Relaxed point defects in Co2Sn3Se3 (R-3)

Each is one defect in a periodic cell, named by the atoms that it adds and removes. Nearby atoms may have rearranged, and its site needn't be the most stable one. Unless it was free, the lattice is the bulk crystal's, which may come from another functional.

Sn in place of one Se atom (Co16Se23Sn25, charge +1, atomic moments summing to 0.9 μB), relaxed in r2SCAN:
64
Lattice="6.1776 -3.5666 10.0518 -6.1776 -3.5666 10.0518 0 -7.1333 -10.0518" pbc="T T T"
Co 0.018 -7.115 -6.391
Sn 1.058 -8.85 -4.924
Sn -2.014 -7.156 -4.938
Sn 0.994 -5.342 -4.923
Se -2.08 -9.443 -3.463
Se -0.952 -4.139 -3.441
Se 0.972 -10.119 -1.573
Se -3.022 -6.478 -1.583
Se 2.081 -4.807 -1.59
Co -3.094 -8.876 -1.408
Co 3.079 -8.937 -1.394
Co 0.046 -3.541 -1.385
Sn 1.833 -7.15 -0.287
Sn -0.976 -8.939 -0.081
Sn -1.073 -5.362 -0.079
Sn 3.205 -10.071 0.862
Sn -4.067 -8.429 0.867
Sn 0.967 -2.865 0.867
Co 0.014 -7.114 1.359
Se -4.059 -10.556 2.538
Se 1.168 -8.86 2.528
Se 5.061 -8.939 2.477
Se -2.055 -7.246 2.526
Se 0.97 -5.235 2.505
Se -0.927 -1.844 2.512
Se 2.11 -11.926 3.46
Se -5.183 -6.55 3.459
Co 0.058 -10.682 3.641
Co -3.088 -5.369 3.64
Co 3.012 -5.254 3.723
Sn -1.992 -9.405 4.18
Sn 2.952 -7.698 4.195
Sn -0.945 -4.222 4.169
Sn 0.979 -10.026 5.9
Sn -2.967 -6.515 5.876
Sn 2.033 -4.832 5.971
Co -3.042 -8.936 6.42
Co 3.116 -8.86 6.417
Co -0.034 -3.553 6.428
Se -3.099 -11.341 6.584
Se -0.922 -8.99 7.541
Se -1.125 -5.385 7.5
Se 0.949 -12.384 7.562
Se 2.116 -6.997 7.581
Se -5.016 -5.296 7.563
Se 4.106 -3.669 7.57
Co 0.022 -7.118 8.673
Sn -0.973 -11.337 9.233
Sn 4.174 -5.829 9.212
Sn -3.196 -4.16 9.19
Sn 1.076 -8.878 10.135
Sn -2.054 -7.072 10.058
Sn 0.993 -5.357 10.167
Co 0.08 -10.763 11.436
Co 3.136 -5.365 11.451
Co -3.075 -5.277 11.452
Se 3.054 -7.766 11.628
Se -0.946 -4.155 11.647
Sn -1.824 -9.358 11.865
Se -3.069 -6.444 13.549
Sn -0.98 -8.906 15.035
Sn 2.046 -7.068 14.995
Sn -1.032 -5.387 14.993
Co 0.014 -7.113 16.464

Se in place of one Co atom (Co15Se25Sn24, charge +1), loosely relaxed in r2SCAN:
64
Lattice="6.1776 -3.5666 10.0518 -6.1776 -3.5666 10.0518 0 -7.1333 -10.0518" pbc="T T T"
Co 0.042 -7.138 -6.336
Sn 1.059 -8.9 -4.926
Sn -1.994 -7.191 -4.871
Sn 1.012 -5.364 -4.916
Se -0.938 -4.182 -3.454
Se 0.941 -10.048 -1.618
Se -3.052 -6.5 -1.579
Se 2.103 -4.781 -1.584
Co -3.13 -8.9 -1.387
Co 3.056 -8.891 -1.419
Co 0.062 -3.582 -1.377
Sn -1.009 -8.883 -0.098
Sn 1.988 -7.008 -0.137
Sn -1.068 -5.426 -0.078
Sn 3.139 -9.709 0.892
Sn -4.163 -8.439 0.87
Sn 0.962 -2.909 0.899
Co 0.008 -7.159 1.372
Se -3.063 -4.466 1.559
Se -4.068 -10.58 2.539
Se 5.05 -8.978 2.534
Se -2.072 -7.318 2.542
Se 0.947 -5.302 2.519
Se 1.133 -8.859 2.576
Se -0.752 -1.972 2.714
Se -5.209 -6.581 3.441
Co -3.092 -5.45 3.65
Co 3.073 -5.333 3.633
Se 2.065 -11.856 3.727
Co 0.034 -10.674 3.682
Sn -2.011 -9.424 4.205
Sn 3.012 -7.738 4.204
Sn -0.949 -4.298 4.19
Sn 1.999 -4.85 5.836
Sn 0.996 -10.05 5.902
Sn -3.006 -6.545 5.887
Co -3.047 -8.946 6.445
Co 3.121 -8.886 6.427
Co -0.048 -3.605 6.424
Se -3.095 -11.335 6.577
Se -2.095 -2.361 6.607
Se 0.933 -12.414 7.543
Se -0.941 -9.007 7.537
Se 2.059 -7.034 7.502
Se -1.173 -5.406 7.512
Se 4.074 -3.642 7.493
Se -5.025 -5.314 7.561
Co -0.008 -7.17 8.679
Sn 4.17 -5.906 8.852
Sn -0.95 -11.34 9.155
Sn -3.215 -4.184 9.217
Sn 0.692 -5.199 9.94
Sn 1.069 -8.892 10.161
Sn -2.039 -7.211 10.163
Se 3.028 -5.136 11.046
Co -0.047 -10.732 11.43
Co -3.063 -5.327 11.45
Se -2.087 -9.479 11.624
Se -0.974 -4.143 11.667
Se -3.039 -6.486 13.522
Sn -0.951 -8.917 14.948
Sn 2.032 -7.102 14.974
Sn -1.049 -5.398 14.988
Co -0.001 -7.146 16.437

Se in place of one Co atom (Co15Se25Sn24, charge +3, atomic moments summing to 1.9 μB), relaxed in r2SCAN:
64
Lattice="6.1776 -3.5666 10.0518 -6.1776 -3.5666 10.0518 0 -7.1333 -10.0518" pbc="T T T"
Co 0.008 -7.146 -6.408
Sn 1.091 -8.913 -4.916
Sn 1.023 -5.363 -4.924
Sn -1.971 -7.177 -4.842
Se -0.934 -4.193 -3.468
Se 0.949 -10.052 -1.606
Se -3.06 -6.493 -1.572
Se 2.101 -4.778 -1.587
Co -3.138 -8.889 -1.404
Co 3.06 -8.883 -1.426
Co 0.064 -3.587 -1.391
Sn -1.013 -8.863 -0.123
Sn 1.987 -6.995 -0.14
Sn -1.071 -5.425 -0.082
Sn 3.155 -9.68 0.892
Sn -4.163 -8.426 0.859
Sn 0.973 -2.924 0.876
Co 0.009 -7.156 1.366
Se -1.027 -11.258 1.58
Se -3.061 -4.491 1.571
Se -4.053 -10.571 2.525
Se -2.06 -7.334 2.538
Se 0.934 -5.295 2.519
Se 1.15 -8.85 2.552
Se 5.049 -8.915 2.557
Se -0.71 -1.991 2.757
Se -5.206 -6.594 3.446
Co 0.065 -10.73 3.621
Co 3.057 -5.329 3.631
Co -3.09 -5.482 3.658
Se 2.058 -11.853 3.804
Sn -2.003 -9.419 4.211
Sn 2.991 -7.727 4.214
Sn -0.955 -4.359 4.225
Sn 0.998 -10.059 5.942
Sn -3.005 -6.549 5.907
Sn 2.011 -4.847 5.85
Co -3.042 -8.956 6.446
Co 3.123 -8.877 6.433
Co -0.044 -3.594 6.434
Se -3.099 -11.327 6.584
Se -2.096 -2.357 6.599
Se 0.925 -12.416 7.541
Se -0.949 -8.996 7.537
Se 2.06 -7.028 7.51
Se -1.177 -5.396 7.514
Se -5.023 -5.316 7.55
Se 4.074 -3.634 7.495
Co -0.013 -7.165 8.674
Sn 4.178 -5.902 8.83
Sn -0.943 -11.327 9.157
Sn -3.227 -4.177 9.203
Sn 0.683 -5.199 9.944
Sn 1.072 -8.882 10.161
Sn -2.051 -7.215 10.156
Se 3.055 -5.133 11.086
Co -0.047 -10.716 11.433
Co -3.073 -5.322 11.444
Se -2.095 -9.469 11.624
Se -3.056 -6.492 13.507
Sn -0.957 -8.927 14.946
Sn 2.031 -7.141 14.99
Sn -1.081 -5.431 14.979
Co -0.007 -7.15 16.437

Se in place of one Co atom (Co15Se25Sn24, charge +2, atomic moments summing to 0.9 μB), loosely relaxed in r2SCAN:
64
Lattice="6.1776 -3.5666 10.0518 -6.1776 -3.5666 10.0518 0 -7.1333 -10.0518" pbc="T T T"
Co 0.025 -7.138 -6.365
Sn 1.064 -8.903 -4.925
Sn -2 -7.189 -4.871
Sn 1.013 -5.374 -4.92
Se -0.938 -4.185 -3.465
Se 0.947 -10.07 -1.6
Se -3.054 -6.494 -1.574
Se 2.107 -4.788 -1.583
Co -3.128 -8.894 -1.39
Co 3.058 -8.906 -1.414
Co 0.072 -3.587 -1.388
Sn -1.007 -8.888 -0.094
Sn 1.992 -7.012 -0.129
Sn -1.059 -5.424 -0.086
Sn 3.155 -9.715 0.913
Sn -4.161 -8.435 0.867
Sn 0.967 -2.908 0.886
Co 0.008 -7.155 1.375
Se -0.983 -11.27 1.613
Se -3.076 -4.467 1.563
Se -4.066 -10.572 2.529
Se -2.075 -7.313 2.536
Se 0.941 -5.291 2.517
Se 1.135 -8.861 2.573
Se 5.048 -8.95 2.553
Se -0.743 -1.962 2.713
Se -5.209 -6.587 3.446
Co -3.103 -5.439 3.646
Co 3.068 -5.325 3.628
Se 2.057 -11.859 3.727
Co 0.036 -10.677 3.678
Sn -2.009 -9.421 4.205
Sn 2.999 -7.729 4.211
Sn -0.954 -4.31 4.2
Sn 2.005 -4.847 5.839
Sn 0.997 -10.052 5.905
Sn -3.012 -6.548 5.885
Co -3.047 -8.953 6.446
Co 3.121 -8.882 6.432
Co -0.044 -3.599 6.43
Se -3.103 -11.336 6.594
Se -2.092 -2.355 6.608
Se 0.936 -12.41 7.54
Se -0.941 -9.003 7.535
Se 2.061 -7.031 7.503
Se -1.167 -5.407 7.507
Se 4.07 -3.65 7.489
Se -5.019 -5.318 7.552
Co -0.011 -7.171 8.674
Sn 4.18 -5.913 8.84
Sn -0.946 -11.336 9.147
Sn -3.212 -4.183 9.207
Sn 0.686 -5.214 9.959
Sn 1.067 -8.894 10.149
Sn -2.047 -7.216 10.156
Se 3.056 -5.157 11.054
Co -0.05 -10.728 11.432
Co -3.063 -5.321 11.449
Se -2.094 -9.476 11.622
Se -3.044 -6.48 13.519
Sn -0.952 -8.919 14.947
Sn 2.033 -7.093 14.989
Sn -1.057 -5.398 14.99
Co -0.004 -7.147 16.445

Se in place of one Co atom (Co15Se25Sn24, charge +4, atomic moments summing to 1 μB), loosely relaxed in r2SCAN:
64
Lattice="6.1776 -3.5666 10.0518 -6.1776 -3.5666 10.0518 0 -7.1333 -10.0518" pbc="T T T"
Co 0.005 -7.137 -6.415
Sn 1.085 -8.912 -4.917
Sn 1.023 -5.373 -4.918
Sn -1.966 -7.173 -4.837
Se -0.941 -4.188 -3.472
Se 0.951 -10.075 -1.594
Se -3.06 -6.484 -1.569
Se 2.102 -4.786 -1.585
Co -3.136 -8.882 -1.403
Co 3.058 -8.91 -1.417
Co 0.071 -3.59 -1.397
Sn -1.006 -8.875 -0.114
Sn 1.994 -7.011 -0.128
Sn -1.047 -5.429 -0.101
Sn 3.172 -9.726 0.912
Sn -4.161 -8.427 0.861
Sn 0.965 -2.918 0.874
Co 0.006 -7.152 1.375
Se -3.074 -4.486 1.577
Se -4.052 -10.566 2.53
Se -2.066 -7.32 2.535
Se 0.936 -5.286 2.515
Se 1.153 -8.854 2.551
Se 5.04 -8.9 2.575
Se -0.726 -1.969 2.746
Se -5.206 -6.596 3.45
Co 0.068 -10.73 3.611
Co -3.107 -5.443 3.645
Co 3.062 -5.311 3.624
Se 2.065 -11.848 3.786
Sn -1.999 -9.418 4.214
Sn 2.977 -7.711 4.218
Sn -0.95 -4.347 4.22
Sn 2.012 -4.845 5.846
Sn 0.997 -10.058 5.935
Sn -3.016 -6.55 5.896
Co 3.118 -8.874 6.433
Co -0.044 -3.593 6.436
Co -3.039 -8.959 6.451
Se -3.104 -11.333 6.603
Se -2.089 -2.35 6.609
Se 0.929 -12.409 7.54
Se -0.947 -8.992 7.536
Se 2.062 -7.027 7.508
Se -1.167 -5.403 7.505
Se -5.026 -5.32 7.546
Se 4.069 -3.649 7.492
Co -0.014 -7.166 8.667
Sn 4.179 -5.913 8.83
Sn -0.944 -11.334 9.144
Sn -3.22 -4.178 9.187
Sn 0.697 -5.213 9.957
Sn 1.066 -8.891 10.141
Sn -2.058 -7.219 10.148
Se 3.071 -5.182 11.081
Co -0.053 -10.717 11.437
Co -3.078 -5.315 11.44
Se -2.103 -9.468 11.619
Se -1.034 -4.126 11.629
Se -3.058 -6.475 13.505
Sn -0.956 -8.927 14.943
Sn 2.037 -7.112 15.024
Sn -1.083 -5.423 14.982
Co -0.012 -7.148 16.45

Se in place of one Sn atom (Co16Se25Sn23, charge -2), loosely relaxed in r2SCAN:
64
Lattice="6.1776 -3.5666 10.0518 -6.1776 -3.5666 10.0518 0 -7.1333 -10.0518" pbc="T T T"
Co -0.052 -7.187 -6.352
Sn -2.056 -7.201 -4.907
Sn 0.97 -5.394 -4.91
Se 0.833 -8.701 -4.727
Se -2.181 -9.469 -3.439
Se -0.957 -4.171 -3.432
Se 0.957 -10.093 -1.588
Se -3.051 -6.475 -1.558
Se 2.092 -4.821 -1.579
Co 3.07 -8.957 -1.397
Co -3.142 -8.886 -1.366
Co 0.043 -3.562 -1.371
Sn -0.978 -8.909 -0.1
Sn 2.018 -7.102 -0.117
Sn -1.045 -5.4 -0.084
Sn 3.201 -10.091 0.837
Sn -4.16 -8.457 0.891
Sn 0.986 -2.899 0.884
Co 0.006 -7.131 1.37
Se 5.035 -8.987 2.494
Se 1.165 -8.873 2.531
Se -2.085 -7.262 2.524
Se 0.96 -5.261 2.532
Se -0.952 -1.876 2.492
Se -4.085 -10.628 2.556
Co 0.049 -10.681 3.627
Co -3.101 -5.372 3.627
Co 3.093 -5.364 3.615
Sn -0.969 -4.178 4.144
Sn -2.019 -9.445 4.174
Sn 3.002 -7.754 4.182
Sn 1.996 -4.725 5.789
Sn 0.955 -10.03 5.879
Sn -2.985 -6.525 5.865
Co -3.056 -8.952 6.406
Co 3.091 -8.887 6.424
Co -0.105 -3.479 6.369
Se -3.032 -11.347 6.595
Se -0.931 -8.992 7.546
Se 2.084 -6.96 7.491
Se -1.165 -5.389 7.523
Se 4.072 -3.697 7.514
Se 0.93 -12.408 7.559
Se -5.027 -5.316 7.563
Co 0.025 -7.114 8.679
Sn -0.971 -11.389 9.184
Sn 4.152 -5.85 9.175
Sn -3.197 -4.179 9.198
Sn 1.047 -8.874 10.132
Sn -2.008 -7.18 10.125
Sn 0.988 -5.326 10.127
Co -0.028 -10.727 11.431
Co 3.12 -5.379 11.417
Co -3.047 -5.317 11.41
Se -2.093 -9.499 11.581
Se 3.047 -7.784 11.605
Se -0.956 -4.123 11.608
Se -2.739 -6.582 13.387
Se 0.962 -10.118 13.492
Se 2.083 -4.822 13.49
Sn -0.968 -8.923 14.973
Sn 2.006 -7.091 14.975
Sn -1.04 -5.407 14.972
Co -0.001 -7.145 16.449

Se in place of one Sn atom (Co16Se25Sn23, charge +1, atomic moments summing to 0.9 μB), relaxed in r2SCAN:
64
Lattice="6.1776 -3.5666 10.0518 -6.1776 -3.5666 10.0518 0 -7.1333 -10.0518" pbc="T T T"
Co -0.006 -7.125 -6.43
Sn 1.036 -8.91 -4.997
Sn -2.028 -7.199 -4.951
Sn 0.984 -5.365 -4.923
Se 3.023 -7.814 -3.483
Se -0.958 -4.169 -3.456
Se -2.104 -9.459 -3.444
Se -3.04 -6.488 -1.555
Se 2.092 -4.828 -1.577
Co 3.046 -8.953 -1.403
Co -3.115 -8.893 -1.381
Co 0.042 -3.578 -1.399
Sn -0.969 -8.925 -0.092
Sn 2.018 -7.08 -0.089
Sn -1.054 -5.393 -0.073
Sn 0.965 -2.881 0.837
Sn 3.162 -10.063 0.857
Sn -4.156 -8.42 0.862
Co 0.005 -7.119 1.415
Se -0.905 -1.667 2.294
Se -4.064 -10.571 2.519
Se 5.022 -8.919 2.509
Se -2.08 -7.29 2.516
Se 1.151 -8.885 2.558
Se 0.922 -5.309 2.575
Se -5.169 -6.525 3.465
Co 0.051 -10.718 3.641
Co 3.029 -5.33 3.637
Co -2.956 -5.376 3.713
Sn -2.008 -9.442 4.177
Sn 2.99 -7.757 4.182
Se -0.979 -4.303 4.213
Sn 0.97 -10.054 5.897
Sn -2.973 -6.558 5.924
Sn 2.027 -4.888 5.894
Co -0.118 -3.684 6.311
Co -3.057 -8.981 6.418
Co 3.112 -8.903 6.417
Se -0.937 -9.024 7.542
Se 2.085 -7.034 7.537
Se 4.08 -3.696 7.527
Se 0.933 -12.418 7.567
Se -1.166 -5.428 7.557
Se -5.025 -5.324 7.557
Se 0.938 -3.012 8.417
Co 0.004 -7.15 8.7
Sn -0.974 -11.373 9.203
Sn 4.153 -5.87 9.162
Sn -3.191 -4.187 9.202
Sn 0.982 -5.354 10.141
Sn 1.079 -8.861 10.167
Sn -2.023 -7.193 10.158
Co 3.14 -5.365 11.425
Co -3.065 -5.325 11.442
Co -0.023 -10.694 11.454
Se -2.092 -9.456 11.634
Se 3.096 -7.771 11.623
Se -0.951 -4.163 11.628
Se -3.06 -6.492 13.503
Se 2.105 -4.83 13.496
Sn -0.972 -8.926 14.977
Sn 2.074 -7.072 15.02
Sn -1.051 -5.421 14.979
Co 0.003 -7.148 16.445

Se in place of one Sn atom (Co16Se25Sn23, charge -1, atomic moments summing to 1 μB), loosely relaxed in r2SCAN:
64
Lattice="6.1776 -3.5666 10.0518 -6.1776 -3.5666 10.0518 0 -7.1333 -10.0518" pbc="T T T"
Co -0.022 -7.18 -6.317
Sn -2.058 -7.194 -4.903
Sn 0.96 -5.351 -4.911
Se 0.926 -8.768 -4.824
Se 3.026 -7.778 -3.469
Se -2.164 -9.454 -3.435
Se -0.969 -4.16 -3.429
Se 0.96 -10.113 -1.553
Se -3.064 -6.47 -1.554
Se 2.083 -4.815 -1.576
Co -3.14 -8.88 -1.368
Co 3.049 -8.937 -1.418
Co 0.036 -3.558 -1.371
Sn -0.983 -8.907 -0.092
Sn 2.014 -7.088 -0.107
Sn -1.056 -5.393 -0.077
Sn 3.191 -10.087 0.836
Sn -4.156 -8.457 0.89
Sn 0.987 -2.892 0.879
Co 0.001 -7.127 1.375
Se 5.033 -8.996 2.501
Se 1.16 -8.873 2.531
Se -2.087 -7.263 2.528
Se 0.964 -5.259 2.531
Se -0.95 -1.868 2.494
Se -4.071 -10.619 2.551
Co 0.044 -10.684 3.627
Co -3.098 -5.376 3.638
Co 3.096 -5.368 3.612
Sn -0.962 -4.174 4.141
Sn -2.028 -9.447 4.171
Sn 2.993 -7.757 4.183
Sn 2.025 -4.739 5.804
Sn 0.954 -10.034 5.878
Sn -2.981 -6.524 5.877
Co -3.075 -8.96 6.407
Co 3.085 -8.881 6.427
Co -0.059 -3.436 6.388
Se -0.946 -9.006 7.531
Se 2.076 -6.962 7.494
Se -1.161 -5.394 7.525
Se 4.076 -3.685 7.516
Se 0.927 -12.406 7.562
Se -5.028 -5.314 7.561
Co 0.014 -7.132 8.679
Sn -0.978 -11.382 9.182
Sn 4.148 -5.846 9.176
Sn -3.196 -4.175 9.192
Sn 1.049 -8.878 10.139
Sn -2.015 -7.19 10.129
Sn 0.981 -5.346 10.137
Co -0.028 -10.736 11.431
Co 3.121 -5.374 11.424
Co -3.044 -5.315 11.405
Se -2.095 -9.513 11.58
Se 3.046 -7.781 11.616
Se -0.952 -4.123 11.602
Se -2.704 -6.603 13.357
Se 0.965 -10.125 13.492
Se 2.086 -4.815 13.495
Sn -1.03 -5.436 14.938
Sn -0.963 -8.926 14.975
Sn 2.012 -7.087 14.98
Co -0.001 -7.14 16.451

Se in place of one Sn atom (Co32Se49Sn47, charge +2), relaxed in r2SCAN:
128
Lattice="0 0 -15.0777 -12.3552 7.1333 -5.0259 12.3552 7.1333 -5.0259" pbc="T T T"
Co -3.067 12.443 -23.739
Se -0.937 12.395 -22.619
Se 3.111 11.353 -21.681
Sn -0.961 10.026 -20.963
Sn -7.159 8.915 -20.205
Sn 5.221 8.932 -20.204
Sn -4.152 10.755 -20.198
Sn 1.053 12.533 -20.005
Sn 9.37 7.732 -19.203
Sn -3.007 7.77 -19.228
Sn 2.022 9.423 -19.245
Co -3.021 5.329 -18.692
Co -9.253 5.386 -18.722
Co 3.104 5.385 -18.726
Co -0.04 10.699 -18.708
Se -7.145 6.545 -18.529
Se 5.212 6.549 -18.536
Se -2.095 11.948 -18.521
Se -0.934 5.404 -17.72
Se -10.281 7.245 -17.603
Se 2.084 7.253 -17.603
Se -1.16 8.908 -17.577
Se -5.04 8.96 -17.584
Se 7.324 8.955 -17.589
Se 4.1 10.586 -17.578
Se 3.111 4.219 -16.667
Se -4.096 5.896 -16.653
Se 8.265 5.89 -16.651
Se 0.966 11.293 -16.646
Co -6.139 7.138 -16.465
Co -0.037 7.109 -16.489
Co 6.215 7.143 -16.467
Co 3.069 12.452 -16.455
Co 12.351 7.132 -16.44
Se -0.98 2.855 -15.897
Sn -8.202 8.415 -15.937
Sn 4.156 8.423 -15.939
Sn -3.201 10.108 -15.928
Sn -7.239 5.301 -15.17
Sn 5.127 5.304 -15.177
Sn -0.966 12.493 -15.159
Sn -4.114 3.652 -15.136
Sn 1.081 5.38 -15.038
Sn -2.052 7.093 -14.992
Sn 10.321 7.082 -14.974
Sn 0.963 8.916 -14.993
Sn 2.031 2.257 -14.198
Sn -5.223 7.814 -14.208
Sn 7.139 7.807 -14.211
Sn 3.187 11.308 -14.213
Co -0.134 3.49 -13.823
Co -6.174 3.57 -13.712
Co 6.168 3.566 -13.718
Co -9.245 8.891 -13.697
Co 3.103 8.881 -13.698
Co -3.078 8.96 -13.693
Se -2.127 4.825 -13.499
Se -9.293 6.485 -13.5
Se 3.045 6.483 -13.521
Se -0.97 10.114 -13.505
Se 4.085 3.439 -12.568
Se 7.105 5.434 -12.551
Se -7.119 8.842 -12.57
Se 5.234 8.833 -12.566
Se -4.096 10.83 -12.576
Se 1.142 12.518 -12.55
Se -1.165 1.732 -12.544
Se -5.249 5.439 -12.55
Se 0.939 4.141 -11.705
Se -3.069 7.79 -11.627
Se 9.294 7.792 -11.625
Se 2.087 9.455 -11.63
Co 3.052 5.307 -11.465
Co -3.117 5.386 -11.436
Co 9.245 5.394 -11.429
Co 0.036 10.7 -11.438
Sn -3.199 2.965 -10.902
Sn -7.147 6.467 -10.907
Sn 5.198 6.463 -10.905
Sn -2.021 11.977 -10.905
Sn -0.975 5.354 -10.162
Sn 2.02 7.18 -10.159
Sn -10.317 7.194 -10.133
Sn -1.057 8.864 -10.144
Sn 0.968 1.77 -9.957
Sn -5.124 8.97 -9.955
Sn 7.238 8.975 -9.955
Sn 4.15 10.648 -9.955
Sn 3.178 4.181 -9.201
Sn -4.157 5.862 -9.188
Sn 8.195 5.853 -9.192
Sn 0.965 11.367 -9.188
Co -3.078 1.823 -8.664
Co -6.221 7.134 -8.657
Co 0.002 7.125 -8.689
Co 6.155 7.147 -8.656
Se -0.966 2.98 -8.489
Se -8.278 8.383 -8.475
Se 4.091 8.382 -8.474
Se -3.112 10.046 -8.469
Se -4.099 3.694 -7.553
Se -7.324 5.313 -7.537
Se 5.041 5.323 -7.544
Se 1.15 5.386 -7.535
Se -2.077 7.011 -7.521
Se 10.285 7.002 -7.533
Se 0.941 8.994 -7.532
Se 2.087 2.317 -6.609
Se -5.212 7.724 -6.595
Se 7.21 7.761 -6.587
Co -6.172 3.572 -6.387
Co 0.041 3.566 -6.419
Co 6.182 3.576 -6.392
Co -3.104 8.879 -6.403
Co 3.075 8.951 -6.411
Sn -2.026 4.839 -5.91
Sn -9.367 6.513 -5.891
Sn 2.995 6.529 -5.893
Sn -1.061 1.746 -5.114
Sn 4.152 3.525 -4.939
Sn 7.154 5.342 -4.918
Sn -5.199 5.356 -4.93
Sn 0.978 4.239 -4.185
Co 0.004 0.04 -3.61
Se -3.093 2.932 -3.46
Se 0.942 1.838 -2.485
Co 3.016 1.814 -1.394
Co -2.938 1.8 -1.327

One interstitial Se atom (Co32Se49Sn48, charge -2), relaxed in r2SCAN:
129
Lattice="0 0 -15.0777 -12.3552 7.1333 -5.0259 12.3552 7.1333 -5.0259" pbc="T T T"
Co -3.058 12.45 -23.746
Se -0.936 12.411 -22.598
Se 3.129 11.349 -21.679
Sn -0.967 10.027 -20.964
Sn -7.161 8.917 -20.206
Sn 5.213 8.919 -20.207
Sn -4.17 10.747 -20.224
Sn 0.988 12.608 -19.833
Sn 2.016 9.419 -19.264
Sn -3.002 7.744 -19.248
Sn 9.384 7.74 -19.234
Co -3.076 5.325 -18.717
Co -9.258 5.398 -18.722
Co 3.099 5.394 -18.714
Co -0.059 10.639 -18.704
Co 6.194 10.686 -18.746
Se -2.178 11.863 -18.55
Se 5.208 6.548 -18.531
Se -7.151 6.555 -18.533
Se -0.942 5.253 -17.596
Se -10.287 7.253 -17.577
Se 2.071 7.259 -17.604
Se -1.164 8.849 -17.582
Se 7.332 8.944 -17.587
Se -5.036 8.963 -17.585
Se 4.116 10.549 -17.594
Se 3.101 4.22 -16.652
Se -4.086 5.889 -16.655
Se 8.253 5.873 -16.653
Se 0.994 11.175 -16.63
Co -6.136 7.141 -16.469
Co 6.203 7.132 -16.467
Co 3.114 12.402 -16.48
Co -0.004 7.115 -16.435
Sn -0.956 2.874 -15.948
Sn -8.198 8.415 -15.939
Sn 4.146 8.407 -15.934
Sn -3.191 10.099 -15.918
Sn -0.943 12.586 -15.354
Sn -4.137 3.607 -15.178
Sn -7.218 5.279 -15.2
Sn 5.116 5.296 -15.18
Sn 1.053 5.389 -14.979
Sn -2.031 7.079 -14.978
Sn 0.959 8.893 -14.956
Sn 10.424 7.109 -14.804
Sn 2.012 2.268 -14.208
Sn -5.208 7.797 -14.224
Sn 7.146 7.812 -14.239
Sn 3.185 11.308 -14.219
Co -0.044 3.556 -13.695
Co 6.159 3.56 -13.721
Co -9.185 8.897 -13.679
Co -3.076 8.942 -13.691
Co 3.115 8.884 -13.688
Se -2.094 4.805 -13.504
Se -9.179 6.451 -13.527
Se 3.064 6.482 -13.502
Se -0.964 10.097 -13.508
Se 4.084 3.443 -12.556
Se -5.245 5.43 -12.559
Se 7.078 5.435 -12.573
Se -7.08 8.834 -12.559
Se 5.244 8.839 -12.572
Se -4.084 10.825 -12.575
Se 1.136 12.531 -12.586
Se -1.138 1.738 -12.546
Se 0.962 4.17 -11.622
Se -3.066 7.786 -11.629
Se 9.177 7.819 -11.605
Se 2.094 9.464 -11.627
Co 9.182 5.372 -11.453
Co -0.002 0.002 -11.388
Co 3.075 5.326 -11.44
Co -3.116 5.385 -11.443
Co 0.043 10.712 -11.437
Sn -3.187 2.961 -10.913
Sn -7.148 6.457 -10.892
Sn 5.207 6.471 -10.907
Sn -2.012 11.999 -10.923
Sn -10.425 7.16 -10.328
Sn -0.961 5.375 -10.173
Sn 2.03 7.19 -10.153
Sn -1.053 8.88 -10.153
Sn -5.117 8.972 -9.952
Sn 4.136 10.661 -9.954
Sn 7.217 8.989 -9.932
Sn 0.945 1.694 -9.79
Sn 3.191 4.172 -9.212
Sn -4.147 5.861 -9.197
Sn 8.198 5.853 -9.192
Sn 0.955 11.394 -9.184
Co -3.115 1.867 -8.651
Co -6.204 7.136 -8.665
Co 6.136 7.128 -8.663
Co 0.004 7.154 -8.696
Se -0.995 3.091 -8.5
Se -8.254 8.396 -8.478
Se 4.085 8.379 -8.476
Se -3.102 10.049 -8.479
Se 10.286 7.015 -7.554
Se -0.001 0 -7.538
Se -4.116 3.72 -7.537
Se -7.334 5.324 -7.545
Se 5.035 5.306 -7.545
Se 1.163 5.42 -7.549
Se -2.072 7.011 -7.528
Se 0.942 9.016 -7.535
Se 2.176 2.406 -6.581
Se -5.209 7.721 -6.601
Se 7.15 7.714 -6.599
Co -6.194 3.582 -6.385
Co 0.058 3.629 -6.427
Co 6.195 3.576 -6.384
Co -3.1 8.875 -6.417
Co 3.076 8.944 -6.414
Co 9.257 8.87 -6.409
Sn -2.016 4.851 -5.868
Sn -9.386 6.528 -5.898
Sn 3.001 6.525 -5.882
Sn -0.994 1.667 -5.29
Sn 4.168 3.522 -4.908
Sn -5.214 5.35 -4.924
Sn 7.16 5.351 -4.924
Sn 0.966 4.242 -4.167
Co 0 0.002 -3.692
Se -3.13 2.92 -3.452
Se 0.935 1.857 -2.533
Co 3.057 1.819 -1.385
